Relaxed surfaces of Cd2BeMgS4 (I-4)

Miller indices refer to the conventional cell with roughly a = 5.6 Å, c = 10.9 Å. A slab's termination, or an adsorbate's site, needn't be the most stable one. Unless it was free, the lattice is the bulk crystal's, which may come from another functional.

A (110) slab (3 Be, 6 Cd, 3 Mg and 12 S atoms), relaxed in r2SCAN with the first 8 atoms held:
24
Lattice="6.765 0 0 -2.1535 6.4131 0 0 0 24.5659" pbc="T T F"
S 0.276 2.543 11.14
Cd 0 0 11.201
Be 2.306 3.207 11.201
S 2.289 5.342 11.262
S 3.294 2.421 12.924
Mg 3.383 0 13.175
Cd -1.077 3.207 13.175
S -1.094 5.727 13.426
S 2.603 5.765 7.084
S -0.054 2.138 7.193
Cd 2.038 3.405 7.617
Be 6.509 0.181 7.711
S -1.13 5.614 8.979
Cd 1.285 6.411 9.141
Mg -1.064 3.169 9.151
S 3.401 2.492 9.53
S 2.58 5.737 15.09
S -0.01 2.142 15.225
Cd 2.326 3.197 15.188
Be -2.141 6.394 15.211
Cd 3.116 0.238 16.754
Mg 5.407 3.35 16.801
S -1.28 5.706 16.986
S 3.288 2.569 17.45

A (110) slab (6 Be, 12 Cd, 6 Mg and 24 S atoms), relaxed in r2SCAN:
48
Lattice="7.899 0 0 0 10.9849 0 0 0 26.2285" pbc="T T F"
S 7.684 4.584 7.145
S 4.351 10.15 7.136
Cd 3.022 8.396 7.812
Mg 7.834 2.503 7.993
S 1.871 1.295 8.86
Be 7.533 5.413 8.896
S 6.123 6.931 8.92
Be 4.441 10.836 8.97
S 1.873 6.778 9.14
S 5.895 1.339 9.163
Cd 4.113 5.66 9.439
Cd 0.03 10.976 9.801
S 7.77 4.306 10.825
S 3.936 9.802 10.81
Cd 1.837 2.677 10.968
Cd 5.848 8.105 11.078
Mg 2.11 8.156 11.147
Mg 5.954 2.72 11.17
S 3.936 4.074 11.337
S 0.077 9.412 11.631
Be 3.902 5.361 13.038
Cd 3.97 0.004 13.126
S 1.7 1.204 13.115
S 6.25 1.171 13.056
Cd 7.879 5.497 13.102
S 2.249 6.696 13.114
S 5.599 6.664 13.173
Be 0.048 10.853 13.191
S 3.873 3.92 14.597
S 0.014 9.567 14.892
Mg 1.84 2.663 15.081
Mg 5.895 8.213 15.058
Cd 6.001 2.613 15.151
Cd 2.112 8.17 15.261
S 0.014 4.31 15.418
S 4.078 9.798 15.404
Cd 3.919 5.483 16.427
Cd 7.736 0.168 16.79
S 2.077 1.286 17.089
S 5.953 6.832 17.066
S 5.725 1.438 17.308
Be 7.407 5.343 17.259
Be 4.315 10.905 17.332
S 2.079 6.787 17.369
Mg 4.014 7.996 18.235
Cd 0.927 2.904 18.416
S 7.498 4.658 19.093
S 4.164 10.076 19.083

A (102) slab (6 Be, 12 Cd, 6 Mg and 24 S atoms), relaxed in r2SCAN with the first 16 atoms held:
48
Lattice="5.5854 0 0 0 15.6671 0 0 0 24.5802" pbc="T T F"
S 4.055 13.721 11.106
S 4.41 2.067 11.327
Be 0 3.851 11.341
Cd 0 7.768 11.341
Cd 0 11.685 11.341
Mg 0 15.601 11.341
S 4.324 5.573 11.416
S 3.968 9.709 11.516
S 1.262 3.897 13.064
Cd 2.793 1.86 13.299
Mg 2.793 5.777 13.299
S 1.617 7.91 13.285
Be 2.793 9.693 13.299
Cd 2.793 13.61 13.299
S 1.531 11.415 13.374
S 1.176 15.552 13.474
S 4.14 2.059 7.107
S 4.311 6.114 7.305
S 4.259 9.506 7.411
S 3.808 13.665 7.486
Mg 5.312 4.015 7.738
Cd 5.244 11.71 7.84
Cd 5.243 15.639 7.812
Be 5.225 7.812 7.906
S 1.258 7.871 9.163
Cd 2.861 1.939 9.283
Cd 2.821 5.855 9.327
Mg 2.797 9.752 9.326
Be 2.799 13.674 9.32
S 1.619 11.887 9.374
S 1.552 15.423 9.445
S 1.236 3.872 9.583
S 4.107 9.723 15.003
S 4.322 1.601 15.318
Cd 0.038 3.776 15.332
Cd 0.022 7.683 15.317
Mg 0.037 11.611 15.337
S 4.429 13.749 15.257
Be 0.017 15.552 15.319
S 3.981 5.715 15.41
Be 2.436 5.693 16.755
Cd 2.453 13.602 16.798
Mg 2.51 1.822 16.864
Cd 2.451 9.508 16.853
S 1.082 15.622 17.118
S 1.585 3.955 17.308
S 1.449 7.339 17.388
S 1.247 11.558 17.443

A (103) slab (8 Be, 16 Cd, 8 Mg and 32 S atoms), relaxed in r2SCAN with the first 22 atoms held:
64
Lattice="10.4 0 0 2.9997 10.7606 0 0 0 26.629" pbc="T T F"
S 1.534 0.793 11.421
S 3.034 6.173 11.421
Be 4.401 4.572 11.783
Be 5.9 9.952 11.783
S 6.352 5.338 12.193
S 7.852 10.718 12.193
Cd 8.101 3.54 12.549
Cd 9.601 8.92 12.549
S 10.336 4.596 13.1
S 11.836 9.976 13.1
Cd 1.401 2.509 13.315
Cd 2.901 7.889 13.315
S 3.78 3.435 13.482
S 5.28 8.815 13.482
Mg 5.101 1.477 14.08
Mg 6.601 6.858 14.08
S 7.434 2.047 14.483
S 8.934 7.427 14.483
Be 8.801 0.446 14.846
Be 10.301 5.826 14.846
S 0.353 1.212 15.255
S 1.853 6.592 15.255
S 2.346 0.614 7.235
S 4.066 6.855 7.203
Cd 3.967 9.374 7.277
Mg 5.225 4.991 8.266
S 7.598 5.043 8.286
S 9.222 10.451 8.303
Mg 6.93 10.006 8.365
S 10.806 4.095 9.008
S 12.389 9.525 9.078
Be 8.844 3.712 9.171
Be 10.394 9.089 9.179
Cd 1.977 2.174 9.284
Cd 3.587 7.591 9.558
S 4.3 3.401 9.909
S 5.921 8.682 10.096
Cd 5.833 1.376 10.203
Cd 7.449 6.643 10.224
S 8.243 2.192 10.427
S 9.839 7.561 10.424
Mg 11.132 5.503 10.93
Mg 9.622 0.245 11.008
Cd 5.076 10.198 15.612
Cd 3.507 4.719 15.705
S 4.344 0.47 16.146
S 5.809 5.862 16.146
Cd 7.37 3.847 16.415
Cd 8.813 9.16 16.412
S 11.219 10.013 16.513
S 9.774 4.694 16.672
Mg 2.25 7.999 17.086
Mg 11.057 2.561 17.316
Be 4.451 2.067 17.439
Be 6.068 7.391 17.479
S 4.519 8.731 17.594
S 2.912 3.311 17.663
Cd 7.93 1.099 18.214
S 6.14 2.697 18.345
Cd 9.823 6.631 18.333
S 7.751 7.986 18.406
S 10.115 1.41 19.344
S 11.947 7.513 19.336
Cd 13.099 9.744 19.339

A (001) slab (6 Be, 12 Cd, 6 Mg and 24 S atoms), relaxed in r2SCAN with the first 20 atoms held:
48
Lattice="7.899 0 0 0 7.899 0 0 0 30.8573" pbc="T T F"
Mg 1.975 1.975 12.682
Cd 5.924 1.975 12.682
Cd 1.975 5.924 12.682
Mg 5.924 5.924 12.682
S 3.888 1.724 14.168
S 0.061 2.226 14.168
S 7.838 5.673 14.168
S 4.011 6.175 14.168
Cd 0 0 15.429
Be 3.95 0 15.429
Be 0 3.95 15.429
Cd 3.95 3.95 15.429
S 5.673 0.061 16.689
S 6.175 3.888 16.689
S 1.724 4.011 16.689
S 2.226 7.838 16.689
Cd 1.975 1.975 18.175
Mg 5.924 1.975 18.175
Mg 1.975 5.924 18.175
Cd 5.924 5.924 18.175
Cd 5.924 5.925 8.446
S 0.122 1.624 8.555
S 3.829 2.326 8.553
S 3.616 5.629 8.562
S 0.332 6.221 8.562
Cd 3.334 0.069 9.453
Mg 5.924 1.974 9.508
Cd 0.612 3.882 9.456
Be 3.866 3.95 9.904
Be 0.083 7.898 9.905
S 5.791 3.991 11.05
S 6.057 7.858 11.05
S 1.634 0.056 11.3
S 2.316 3.894 11.3
S 7.851 1.634 19.665
S 4.039 2.274 19.687
S 0.048 5.948 19.674
S 3.864 5.922 19.702
Be 3.576 4.094 20.453
Be 0.174 7.738 20.64
Cd 0.187 3.624 21.297
S 2.522 3.961 22.195
Cd 4.544 2.151 22.403
Cd 2.662 6.5 22.376
S 0.458 7.721 22.594
S 6.207 4 22.822
Mg 6.336 6.388 22.833
S 4.494 7.805 23.39
